Relaxed point defects in Ti4MoC4 (I4/m)

Each is one defect in a periodic cell, named by the atoms that it adds and removes. Nearby atoms may have rearranged, and its site needn't be the most stable one. Unless it was free, the lattice is the bulk crystal's, which may come from another functional.

Y in place of one Ti atom (C32Mo8Ti31Y), relaxed in r2SCAN:
72
Lattice="-6.8032 6.8032 0 -6.8032 -6.8032 0 6.8032 0 8.6843" pbc="T T T"
C -7.511 -4.809 0
Y -5.29 -4.051 0
Ti -8.072 -2.654 0
C -6.169 -1.902 0
Ti -10.931 -1.352 0
Ti -4.158 -1.227 0
C -8.825 -0.685 0
C -2.029 -0.661 0
Mo -13.594 0.006 0
Mo -6.822 0.038 0
C -11.548 0.538 0
C -4.783 0.693 0
Ti -9.451 1.24 0
Ti -2.661 1.299 0
C -7.489 2.053 0
Ti -5.522 2.669 0
Ti -8.111 4.146 0
C -6.147 4.77 0
Ti -4.685 -6.09 2.207
C -8.174 -2.738 2.174
C -1.378 -2.731 2.164
Ti -6.073 -2.093 2.23
C -4.07 -1.369 2.172
Ti -8.916 -0.749 2.18
Ti -2.119 -0.738 2.167
Ti -4.69 0.745 2.169
C -9.543 1.372 2.176
C -2.734 1.374 2.17
Ti -7.556 2.113 2.16
Ti -0.732 2.113 2.174
C -5.432 2.736 2.154
Mo -3.399 3.397 2.191
Ti -6.069 4.687 2.164
C -4.067 5.417 2.177
C -5.415 -4.058 2.321
Mo -3.395 -3.397 2.279
Ti -1.304 -2.665 4.329
C 0.659 -2.025 4.319
Ti -4.144 -1.287 4.346
C -8.831 -0.669 4.345
C -2.028 -0.669 4.339
Mo -6.811 -0.005 4.339
Mo -0.008 -0.005 4.345
C -4.782 0.658 4.325
Ti -2.659 1.281 4.333
C -7.479 2.016 4.33
Ti -5.534 2.654 4.289
Ti -4.144 5.516 4.338
Ti -2.659 -5.522 4.352
Ti -5.534 -4.15 4.395
C -6.145 -2.025 4.365
C 2.022 0.658 4.359
C -0.675 2.016 4.354
Ti -1.304 4.138 4.355
C -5.415 2.746 6.363
Mo -3.395 3.406 6.406
C -2.734 -5.43 6.514
Ti -0.732 -4.69 6.51
Mo -3.399 -3.407 6.493
C -1.371 -2.738 6.511
Ti -6.069 -2.116 6.52
Ti 0.73 -2.093 6.455
C -4.067 -1.386 6.507
C 2.733 -1.369 6.512
Ti -2.113 -0.749 6.505
Ti -4.685 0.713 6.478
Ti 2.113 0.745 6.515
C -2.74 1.372 6.508
Ti -0.753 2.113 6.525
C 1.371 2.736 6.531
C -1.378 4.072 6.521
Ti -2.119 6.065 6.517

Y in place of one Mo atom (C32Mo7Ti32Y), relaxed in r2SCAN:
72
Lattice="-6.8032 6.8032 0 -6.8032 -6.8032 0 6.8032 0 8.6843" pbc="T T T"
Y -6.8 -6.801 0
C -7.511 -4.632 0.001
Ti -5.498 -4.075 0.001
Ti -8.109 -2.619 0.001
C -6.151 -2.017 0.001
Ti -10.876 -1.3 0.001
Ti -4.179 -1.307 0.001
C -2.166 -0.71 0.001
C -8.819 -0.647 0.001
Mo -6.8 0.002 0.001
C -11.434 0.713 0.001
C -4.78 0.651 0.001
Ti -9.42 1.311 0.001
Ti -2.723 1.304 0.001
C -7.449 2.021 0.001
Ti -5.491 2.622 0.001
Ti -8.101 4.079 0.001
C -6.088 4.636 0.001
Ti -4.631 -6.042 2.157
C -5.426 -4.064 2.164
Mo -3.398 -3.4 2.204
C -8.183 -2.708 2.184
C -1.37 -2.735 2.164
Ti -6.063 -2.102 2.187
C -4.09 -1.381 2.184
Ti -2.165 -0.757 2.157
Ti -8.903 -0.734 2.187
Ti -4.696 0.738 2.187
C -9.509 1.385 2.184
C -2.734 1.375 2.164
Ti -7.536 2.106 2.187
Ti -0.755 2.171 2.157
C -5.416 2.712 2.184
Mo -3.398 3.403 2.204
Ti -6.041 4.636 2.157
C -4.062 5.432 2.164
Mo 0.004 0.002 4.234
Ti -5.513 -4.144 4.334
Ti -1.283 -2.655 4.334
C 0.668 -2.024 4.336
C -2.023 -0.663 4.336
C 2.03 0.666 4.336
Ti -2.653 1.289 4.334
C -0.661 2.028 4.336
Ti -4.143 5.518 4.334
Ti -2.653 -5.515 4.352
C -6.135 -2.024 4.351
Ti -4.143 -1.285 4.353
C -8.826 -0.663 4.351
C -4.774 0.667 4.351
C -7.464 2.028 4.351
Ti -5.513 2.659 4.353
Ti -1.283 4.148 4.352
Mo -6.8 0.002 4.453
C -2.734 -5.428 6.522
Ti -0.756 -4.632 6.53
Mo -3.398 -3.4 6.483
C -1.38 -2.708 6.503
Ti -6.041 -2.167 6.53
Ti 0.74 -2.102 6.5
C -4.062 -1.372 6.522
C 2.713 -1.381 6.503
Ti -2.1 -0.734 6.5
Ti 2.107 0.738 6.5
Ti -4.631 0.761 6.53
C -2.706 1.385 6.503
Ti -0.733 2.106 6.5
C -5.426 2.74 6.522
C 1.387 2.712 6.503
Mo -3.398 3.404 6.483
C -1.37 4.068 6.522
Ti -2.166 6.046 6.53

Y in place of one C atom (C31Mo8Ti32Y), relaxed in r2SCAN:
72
Lattice="-6.8032 6.8032 0 -6.8032 -6.8032 0 6.8032 0 8.6843" pbc="T T T"
C -7.481 -4.713 0.001
Ti -5.344 -4.347 0.001
Ti -9.09 -3.032 0.001
Y -6.892 -2.318 0.001
Ti -10.987 -1.267 0.001
Ti -4.032 -1.253 0.001
C -8.774 -0.756 0.001
C -2.035 -0.7 0.001
Mo -0.022 -0.007 0.001
Mo -6.776 0.263 0.001
C -11.555 0.638 0.001
C -4.756 0.692 0.001
Ti -2.674 1.228 0.001
Ti -9.436 1.27 0.001
C -7.451 2.096 0.001
Ti -5.42 2.745 0.001
Ti -8.064 4.15 0.001
C -6.127 4.788 0.001
C -8.113 -2.71 2.125
Ti -8.87 -0.743 2.145
Ti -4.645 -6.076 2.189
C -5.414 -4.039 2.153
Mo -3.39 -3.395 2.154
C -1.354 -2.72 2.179
C -4.037 -1.36 2.188
Ti -2.079 -0.725 2.18
Ti -4.673 0.733 2.187
C -9.503 1.376 2.164
C -2.718 1.368 2.198
Ti -7.519 2.142 2.186
Ti -0.715 2.136 2.16
C -5.419 2.743 2.175
Mo -3.425 3.39 2.248
Ti -6.052 4.714 2.173
C -4.06 5.448 2.181
Ti -5.979 -2.05 2.419
Ti -2.632 -5.509 4.335
Ti -1.277 -2.654 4.338
C 0.707 -2.029 4.283
C -8.794 -0.656 4.331
Mo 0.021 0.027 4.308
C 2.058 0.684 4.329
C -7.445 2.042 4.345
C -0.642 2.042 4.342
Ti -5.488 2.657 4.33
Ti -1.277 4.149 4.349
Ti -4.084 5.54 4.312
Ti -5.488 -4.146 4.357
C -6.096 -2.029 4.404
Ti -4.084 -1.263 4.375
C -1.991 -0.656 4.356
Mo -6.782 0.027 4.379
C -4.745 0.684 4.358
Ti -2.632 1.294 4.352
Ti 0.824 -2.05 6.268
Mo -3.425 -3.413 6.439
C -2.718 -5.435 6.488
Ti -0.715 -4.667 6.527
Ti -6.052 -2.089 6.514
C -4.06 -1.355 6.506
C 2.766 -1.36 6.499
Ti -2.066 -0.743 6.542
Ti -4.645 0.727 6.498
Ti 2.13 0.733 6.499
C -2.7 1.376 6.523
Ti -0.716 2.142 6.501
C 1.384 2.743 6.512
C -5.414 2.764 6.534
Mo -3.39 3.408 6.532
C -1.354 4.083 6.508
Ti -2.08 6.078 6.507
C -1.309 -2.71 6.562
